Relaxed structures: Fm-3m Rb2O(100) on I-4 Cu2ZnSnS4(100)

5 cells of Rb2O(100) on 2 of Cu2ZnSnS4(100), with [031] along [001]; the film is strained by +1.8% and +1.6% in the plane and −0.3% along its normal. The learned potential PET-MAD placed the film on the substrate, for up to three pairs of terminations. DFT then relaxed up to 6 Å on each side of the interface, with the rest of the substrate held and the rest of the film rigid, and the same atoms of each slab alone.

The interface (36 Cu, 30 O, 60 Rb, 72 S, 18 Sn and 18 Zn atoms), relaxed in r2SCAN+rVV10:
234
Lattice="0 10.7689 0 -10.7916 0 0 0 0 60.48" pbc="T T F"
S -8.949 4.797 7.204
S -3.553 4.797 7.204
S -7.422 6.274 7.308
S -2.027 6.274 7.308
Sn -8.668 8.341 8.418
Sn -3.272 8.341 8.418
Zn -5.405 5.524 8.594
Zn -0.009 5.524 8.594
Cu -8.528 3.329 8.793
Cu -3.132 3.329 8.793
Cu -10.445 10.395 9.183
Cu -5.049 10.395 9.183
S -9.293 1.409 9.726
S -3.897 1.409 9.726
S -6.723 4.079 9.879
S -1.327 4.079 9.879
S -6.783 9.297 9.891
S -1.387 9.297 9.891
S -9.54 6.74 10.102
S -4.144 6.74 10.102
Cu -8.086 5.37 11.197
Cu -2.69 5.37 11.197
Zn -8.018 10.751 11.19
Zn -2.622 10.751 11.19
Sn -10.755 2.68 11.281
Sn -5.36 2.68 11.281
Cu -5.447 8.118 11.344
Cu -0.051 8.118 11.344
S -6.726 6.667 12.549
S -1.33 6.667 12.549
S -9.498 9.521 12.559
S -4.102 9.521 12.559
S -6.78 1.289 12.675
S -1.385 1.289 12.675
S -9.333 4.083 12.657
S -3.938 4.083 12.657
Cu -5.396 0 13.954
Cu 0 0 13.954
Cu -8.094 2.692 13.954
Cu -2.698 2.692 13.954
Zn -5.396 5.385 13.954
Zn 0 5.385 13.954
Sn -8.094 8.077 13.954
Sn -2.698 8.077 13.954
S -9.399 1.3 15.224
S -4.003 1.3 15.224
S -6.823 4.085 15.259
S -1.428 4.085 15.259
S -6.666 9.469 15.347
S -1.27 9.469 15.347
S -9.486 6.684 15.382
S -4.091 6.684 15.382
Zn -8.094 0 16.652
Zn -2.698 0 16.652
Sn -5.396 2.692 16.652
Sn 0 2.692 16.652
Cu -8.094 5.385 16.652
Cu -2.698 5.385 16.652
Cu -5.396 8.077 16.652
Cu 0 8.077 16.652
S -6.701 6.684 17.922
S -1.305 6.684 17.922
S -9.364 4.085 18.045
S -3.968 4.085 18.045
S -9.521 9.469 17.957
S -4.125 9.469 17.957
S -6.789 1.3 18.079
S -1.393 1.3 18.079
Cu -5.396 0 19.35
Cu 0 0 19.35
Cu -8.094 2.692 19.35
Cu -2.698 2.692 19.35
Zn -5.396 5.385 19.35
Zn 0 5.385 19.35
Sn -8.094 8.077 19.35
Sn -2.698 8.077 19.35
S -9.399 1.3 20.62
S -4.003 1.3 20.62
S -6.823 4.085 20.655
S -1.428 4.085 20.655
S -6.666 9.469 20.743
S -1.27 9.469 20.743
S -9.486 6.684 20.777
S -4.091 6.684 20.777
Zn -8.094 0 22.048
Zn -2.698 0 22.048
Sn -5.396 2.692 22.048
Sn 0 2.692 22.048
Cu -8.094 5.385 22.048
Cu -2.698 5.385 22.048
Cu -5.396 8.077 22.048
Cu 0 8.077 22.048
S -6.701 6.684 23.318
S -1.305 6.684 23.318
S -9.364 4.085 23.441
S -3.968 4.085 23.441
S -9.521 9.469 23.353
S -4.125 9.469 23.353
S -6.789 1.3 23.475
S -1.393 1.3 23.475
Cu -5.396 0 24.746
Cu 0 0 24.746
Cu -8.094 2.692 24.746
Cu -2.698 2.692 24.746
Zn -5.396 5.385 24.746
Zn 0 5.385 24.746
Sn -8.094 8.077 24.746
Sn -2.698 8.077 24.746
S -9.43 1.334 25.999
S -4.043 1.341 25.982
S -6.809 4.067 26.058
S -1.397 4.06 26.053
S -6.676 9.482 26.125
S -1.274 9.473 26.128
S -9.481 6.675 26.165
S -4.086 6.678 26.165
Zn -8.16 0.019 27.412
Zn -2.778 0.017 27.381
Cu -2.666 5.405 27.434
Sn -10.744 2.724 27.52
Sn -5.368 2.714 27.507
Cu -8.098 5.385 27.46
Cu -5.448 8.037 27.457
Cu -0.036 8.034 27.466
S -1.29 6.644 28.724
S -6.709 6.653 28.707
S -9.472 9.4 28.682
S -4.094 9.414 28.654
S -3.907 4.138 28.843
S -6.878 1.327 28.91
S -1.484 1.318 28.869
S -9.303 4.13 28.914
Cu -5.948 10.192 29.535
Cu -0.575 10.17 29.466
Cu -2.212 3.226 29.917
Cu -7.547 3.265 29.966
Zn -5.265 5.56 30.236
Sn -7.758 8.357 30.214
Sn -2.366 8.397 30.179
Zn -10.752 5.503 30.307
S -3.964 7.054 31.45
S -1.069 3.943 31.61
S -6.361 4.094 31.587
S -9.415 7.04 31.553
Rb -10.376 10.414 32.787
Rb -3.907 2.382 32.877
Rb -9.057 3.894 33.168
Rb -1.447 6.623 33.381
Rb -6.516 7.013 33.397
O -10.57 10.498 35.367
O -4.087 1.918 35.487
O -8.477 4.061 35.695
O -6.311 8.237 35.703
O -1.92 6.242 35.872
Rb -1.937 0.827 36.626
Rb -5.178 10.489 36.622
Rb -6.269 2.938 36.668
Rb -8.44 9.429 36.687
Rb -9.524 1.839 36.769
Rb -3.058 4.036 36.775
Rb -4.12 7.281 36.847
Rb -0.84 8.442 36.839
Rb -10.602 5.091 36.891
Rb -7.394 6.149 36.921
O -7.375 0.803 38.56
O -0.887 2.928 38.608
O -5.213 5.096 38.638
O -3.043 9.456 38.594
O -9.527 7.286 38.652
Rb -1.976 0.808 40.13
Rb -9.53 1.885 40.13
Rb -6.293 2.962 40.13
Rb -3.056 4.038 40.13
Rb -10.61 5.115 40.13
Rb -7.372 6.192 40.13
Rb -4.135 7.269 40.13
Rb -0.897 8.346 40.13
Rb -8.451 9.423 40.13
Rb -5.214 10.5 40.13
O -4.135 1.885 41.802
O -8.451 4.038 41.802
O -1.976 6.192 41.802
O -6.293 8.346 41.802
O -10.61 10.5 41.802
Rb -1.976 0.808 43.473
Rb -9.53 1.885 43.473
Rb -6.293 2.962 43.473
Rb -3.056 4.038 43.473
Rb -10.61 5.115 43.473
Rb -7.372 6.192 43.473
Rb -4.135 7.269 43.473
Rb -0.897 8.346 43.473
Rb -8.451 9.423 43.473
Rb -5.214 10.5 43.473
O -7.372 0.808 45.145
O -0.897 2.962 45.145
O -5.214 5.115 45.145
O -9.53 7.269 45.145
O -3.056 9.423 45.145
Rb -1.976 0.808 46.817
Rb -9.53 1.885 46.817
Rb -6.293 2.962 46.817
Rb -3.056 4.038 46.817
Rb -10.61 5.115 46.817
Rb -7.372 6.192 46.817
Rb -4.135 7.269 46.817
Rb -0.897 8.346 46.817
Rb -8.451 9.423 46.817
Rb -5.214 10.5 46.817
O -4.134 1.886 48.457
O -8.451 4.04 48.457
O -1.976 6.194 48.457
O -6.292 8.347 48.457
O -10.609 10.501 48.457
Rb -9.536 1.885 49.985
Rb -3.061 4.039 49.985
Rb -7.378 6.193 49.985
Rb -0.903 8.347 49.985
Rb -5.219 10.5 49.985
Rb -1.98 0.806 50.446
Rb -6.297 2.96 50.446
Rb -10.613 5.114 50.446
Rb -4.138 7.268 50.446
Rb -8.455 9.421 50.446
O -7.389 0.813 51.799
O -0.914 2.967 51.799
O -5.23 5.12 51.799
O -9.547 7.274 51.799
O -3.072 9.428 51.799
Rb -9.563 1.909 53.273
Rb -3.088 4.062 53.273
Rb -7.405 6.216 53.273
Rb -0.93 8.37 53.273
Rb -5.246 10.524 53.273

The strained slab of Fm-3m Rb2O(100) alone (30 O and 60 Rb atoms), relaxed in r2SCAN+rVV10:
90
Lattice="0 10.7689 0 -10.7916 0 0 0 0 33.6" pbc="T T F"
Rb -2.245 6.584 6.748
Rb -4.093 1.16 6.796
Rb -8.655 9.297 7.221
Rb -9.792 2.33 7.305
Rb -7.058 5.747 7.318
O -10.181 0.064 8.746
O -6.807 8.058 8.721
O -8.47 4.07 8.808
O -4.093 1.826 9.092
O -2.069 6.291 9.105
Rb -1.824 0.867 10.265
Rb -6.261 2.98 10.265
Rb -10.677 5.152 10.269
Rb -4.325 7.256 10.28
Rb -0.938 8.43 10.315
Rb -5.232 10.461 10.329
Rb -3.071 4.049 10.367
Rb -9.394 1.983 10.544
Rb -7.548 6.156 10.543
Rb -8.469 9.463 10.498
O -3.08 9.431 12.027
O -7.339 0.799 12.123
O -0.867 2.958 12.106
O -5.27 5.144 12.098
O -9.589 7.309 12.124
Rb -1.985 0.811 13.718
Rb -9.539 1.888 13.718
Rb -6.302 2.965 13.718
Rb -3.064 4.042 13.718
Rb -10.618 5.119 13.718
Rb -7.381 6.196 13.718
Rb -4.143 7.273 13.718
Rb -0.906 8.35 13.718
Rb -8.46 9.427 13.718
Rb -5.223 10.504 13.718
O -4.143 1.888 15.389
O -8.46 4.042 15.389
O -1.985 6.196 15.389
O -6.302 8.35 15.389
O -10.618 10.504 15.389
Rb -1.985 0.811 17.061
Rb -9.539 1.888 17.061
Rb -6.302 2.965 17.061
Rb -3.064 4.042 17.061
Rb -10.618 5.119 17.061
Rb -7.381 6.196 17.061
Rb -4.143 7.273 17.061
Rb -0.906 8.35 17.061
Rb -8.46 9.427 17.061
Rb -5.223 10.504 17.061
O -7.381 0.811 18.733
O -0.906 2.965 18.733
O -5.223 5.119 18.733
O -9.539 7.273 18.733
O -3.064 9.427 18.733
Rb -1.985 0.811 20.404
Rb -9.539 1.888 20.404
Rb -6.302 2.965 20.404
Rb -3.064 4.042 20.404
Rb -10.618 5.119 20.404
Rb -7.381 6.196 20.404
Rb -4.143 7.273 20.404
Rb -0.906 8.35 20.404
Rb -8.46 9.427 20.404
Rb -5.223 10.504 20.404
O -4.143 1.89 22.045
O -8.459 4.043 22.045
O -1.984 6.197 22.045
O -6.301 8.351 22.045
O -10.618 10.505 22.045
Rb -9.544 1.889 23.573
Rb -3.07 4.043 23.573
Rb -7.386 6.196 23.573
Rb -0.911 8.35 23.573
Rb -5.228 10.504 23.573
Rb -1.989 0.81 24.034
Rb -6.305 2.964 24.034
Rb -10.622 5.117 24.034
Rb -4.147 7.271 24.034
Rb -8.464 9.425 24.034
O -7.397 0.817 25.386
O -0.923 2.97 25.386
O -5.239 5.124 25.386
O -9.556 7.278 25.386
O -3.081 9.432 25.386
Rb -9.572 1.912 26.86
Rb -3.097 4.066 26.86
Rb -7.413 6.22 26.86
Rb -0.938 8.373 26.86
Rb -5.255 10.527 26.86

The interface (36 Cu, 30 O, 60 Rb, 72 S, 18 Sn and 18 Zn atoms), relaxed in r2SCAN+rVV10:
234
Lattice="0 10.7689 0 -10.7916 0 0 0 0 60.48" pbc="T T F"
S -9.363 9.623 6.92
S -3.967 9.623 6.92
S -6.854 6.584 6.984
S -1.458 6.584 6.984
Sn -8.13 8.156 8.233
Sn -2.735 8.156 8.233
Cu -10.537 10.191 8.626
Cu -5.141 10.191 8.626
Zn -5.644 5.97 8.684
Zn -0.248 5.97 8.684
Cu -8.105 2.675 9.451
Cu -2.709 2.675 9.451
S -9.551 1.166 9.778
S -4.156 1.166 9.778
S -6.653 4.163 9.83
S -1.258 4.163 9.83
S -9.369 6.748 9.928
S -3.973 6.748 9.928
S -6.733 9.38 9.908
S -1.338 9.38 9.908
Cu -8.063 5.372 11.205
Cu -2.667 5.372 11.205
Cu -10.773 8.05 11.188
Cu -5.377 8.05 11.188
Zn -8.083 10.719 11.202
Zn -2.687 10.719 11.202
Sn -10.763 2.676 11.293
Sn -5.367 2.676 11.293
S -6.69 6.687 12.504
S -1.294 6.687 12.504
S -9.53 9.462 12.542
S -4.134 9.462 12.542
S -9.329 4.11 12.639
S -3.933 4.11 12.639
S -6.816 1.28 12.667
S -1.42 1.28 12.667
Cu -5.396 0 13.931
Cu 0 0 13.931
Cu -8.094 2.692 13.931
Cu -2.698 2.692 13.931
Zn -5.396 5.385 13.931
Zn 0 5.385 13.931
Sn -8.094 8.077 13.931
Sn -2.698 8.077 13.931
S -9.399 1.3 15.201
S -4.003 1.3 15.201
S -6.823 4.085 15.236
S -1.428 4.085 15.236
S -6.666 9.469 15.324
S -1.27 9.469 15.324
S -9.486 6.684 15.358
S -4.091 6.684 15.358
Zn -8.094 0 16.629
Zn -2.698 0 16.629
Sn -5.396 2.692 16.629
Sn 0 2.692 16.629
Cu -8.094 5.385 16.629
Cu -2.698 5.385 16.629
Cu -5.396 8.077 16.629
Cu 0 8.077 16.629
S -6.701 6.684 17.899
S -1.305 6.684 17.899
S -9.521 9.469 17.934
S -4.125 9.469 17.934
S -9.364 4.085 18.021
S -3.968 4.085 18.021
S -6.789 1.3 18.056
S -1.393 1.3 18.056
Cu -5.396 0 19.326
Cu 0 0 19.326
Cu -8.094 2.692 19.326
Cu -2.698 2.692 19.326
Zn -5.396 5.385 19.326
Zn 0 5.385 19.326
Sn -8.094 8.077 19.326
Sn -2.698 8.077 19.326
S -9.399 1.3 20.597
S -4.003 1.3 20.597
S -6.823 4.085 20.632
S -1.428 4.085 20.632
S -6.666 9.469 20.719
S -1.27 9.469 20.719
S -9.486 6.684 20.754
S -4.091 6.684 20.754
Zn -8.094 0 22.024
Zn -2.698 0 22.024
Sn -5.396 2.692 22.024
Sn 0 2.692 22.024
Cu -8.094 5.385 22.024
Cu -2.698 5.385 22.024
Cu -5.396 8.077 22.024
Cu 0 8.077 22.024
S -6.701 6.684 23.295
S -1.305 6.684 23.295
S -9.521 9.469 23.33
S -4.125 9.469 23.33
S -9.364 4.085 23.417
S -3.968 4.085 23.417
S -6.789 1.3 23.452
S -1.393 1.3 23.452
Cu -5.396 0 24.722
Cu 0 0 24.722
Cu -8.094 2.692 24.722
Cu -2.698 2.692 24.722
Zn -5.396 5.385 24.722
Zn 0 5.385 24.722
Sn -8.094 8.077 24.722
Sn -2.698 8.077 24.722
S -6.8 4.1 25.938
S -9.308 1.202 26.044
S -3.984 1.322 25.984
S -1.473 4.1 26.018
S -9.502 6.675 26.122
S -1.298 9.474 26.148
S -4.141 6.731 26.164
S -6.74 9.548 26.197
Sn -0.015 2.622 27.273
Cu -8.015 5.392 27.305
Zn -2.79 0.016 27.412
Sn -5.88 2.28 27.405
Cu -2.929 5.199 27.394
Cu -0.147 7.919 27.373
Cu -5.434 8.155 27.468
Zn -8.112 0.021 27.815
S -9.436 4.156 28.61
S -1.573 6.657 28.627
S -4.313 3.949 28.729
S -6.743 6.672 28.687
S -9.579 9.135 28.724
S -1.212 1.175 28.889
S -4.201 9.536 28.865
Cu -2.719 2.638 29.13
Cu -8.155 2.614 29.302
Zn -10.62 5.78 29.688
Zn -5 5.795 29.815
S -7.628 0.728 30.043
Cu -0.268 10.146 29.988
Sn -2.653 8.212 30.249
Cu -5.88 10.123 30.172
Sn -8.097 7.957 30.292
S -9.502 6.391 31.498
S -3.848 6.558 31.574
S -1.432 9.623 31.776
S -6.716 8.896 31.951
Rb -9.127 0.247 33.168
Rb -6.882 5.671 33.386
Rb -1.174 6.655 33.578
Rb -1.778 2.275 33.743
Rb -4.133 9.24 33.857
O -10.323 1.374 35.328
O -3.313 3.414 35.636
O -1.692 7.859 35.738
O -7.871 5.648 35.764
O -5.701 9.954 35.857
Rb -9.031 3.479 36.727
Rb -0.449 9.986 36.793
Rb -7.953 0.289 36.882
Rb -4.642 1.379 36.895
Rb -5.706 4.521 36.925
Rb -10.097 6.767 36.945
Rb -2.564 5.631 36.978
Rb -6.878 7.815 36.961
Rb -1.358 2.418 37.132
Rb -3.652 8.867 37.201
O -6.86 2.408 38.691
O -9.03 8.911 38.712
O -2.519 0.287 38.802
O -0.356 4.595 38.753
O -4.7 6.687 38.806
Rb -7.928 0.268 40.31
Rb -4.691 1.345 40.31
Rb -1.453 2.422 40.31
Rb -9.007 3.499 40.31
Rb -5.77 4.576 40.31
Rb -2.532 5.653 40.31
Rb -10.086 6.73 40.31
Rb -6.849 7.807 40.31
Rb -3.611 8.883 40.31
Rb -0.374 9.96 40.31
O -10.086 1.345 41.982
O -3.611 3.499 41.982
O -7.928 5.653 41.982
O -1.453 7.807 41.982
O -5.77 9.96 41.982
Rb -7.928 0.268 43.654
Rb -4.691 1.345 43.654
Rb -1.453 2.422 43.654
Rb -9.007 3.499 43.654
Rb -5.77 4.576 43.654
Rb -2.532 5.653 43.654
Rb -10.086 6.73 43.654
Rb -6.849 7.807 43.654
Rb -3.611 8.883 43.654
Rb -0.374 9.96 43.654
O -2.532 0.268 45.325
O -6.849 2.422 45.325
O -0.374 4.576 45.325
O -4.691 6.73 45.325
O -9.007 8.883 45.325
Rb -7.928 0.268 46.997
Rb -4.691 1.345 46.997
Rb -1.453 2.422 46.997
Rb -9.007 3.499 46.997
Rb -5.77 4.576 46.997
Rb -2.532 5.653 46.997
Rb -10.086 6.73 46.997
Rb -6.849 7.807 46.997
Rb -3.611 8.883 46.997
Rb -0.374 9.96 46.997
O -10.086 1.347 48.638
O -3.611 3.5 48.638
O -7.927 5.654 48.638
O -1.453 7.808 48.638
O -5.769 9.962 48.638
Rb -4.696 1.346 50.166
Rb -9.013 3.5 50.166
Rb -2.538 5.653 50.166
Rb -6.854 7.807 50.166
Rb -0.379 9.961 50.166
Rb -7.932 0.267 50.627
Rb -1.457 2.421 50.627
Rb -5.774 4.574 50.627
Rb -10.09 6.728 50.627
Rb -3.615 8.882 50.627
O -2.549 0.274 51.979
O -6.865 2.427 51.979
O -0.391 4.581 51.979
O -4.707 6.735 51.979
O -9.024 8.889 51.979
Rb -4.723 1.369 53.453
Rb -9.04 3.523 53.453
Rb -2.565 5.677 53.453
Rb -6.881 7.83 53.453
Rb -0.406 9.984 53.453
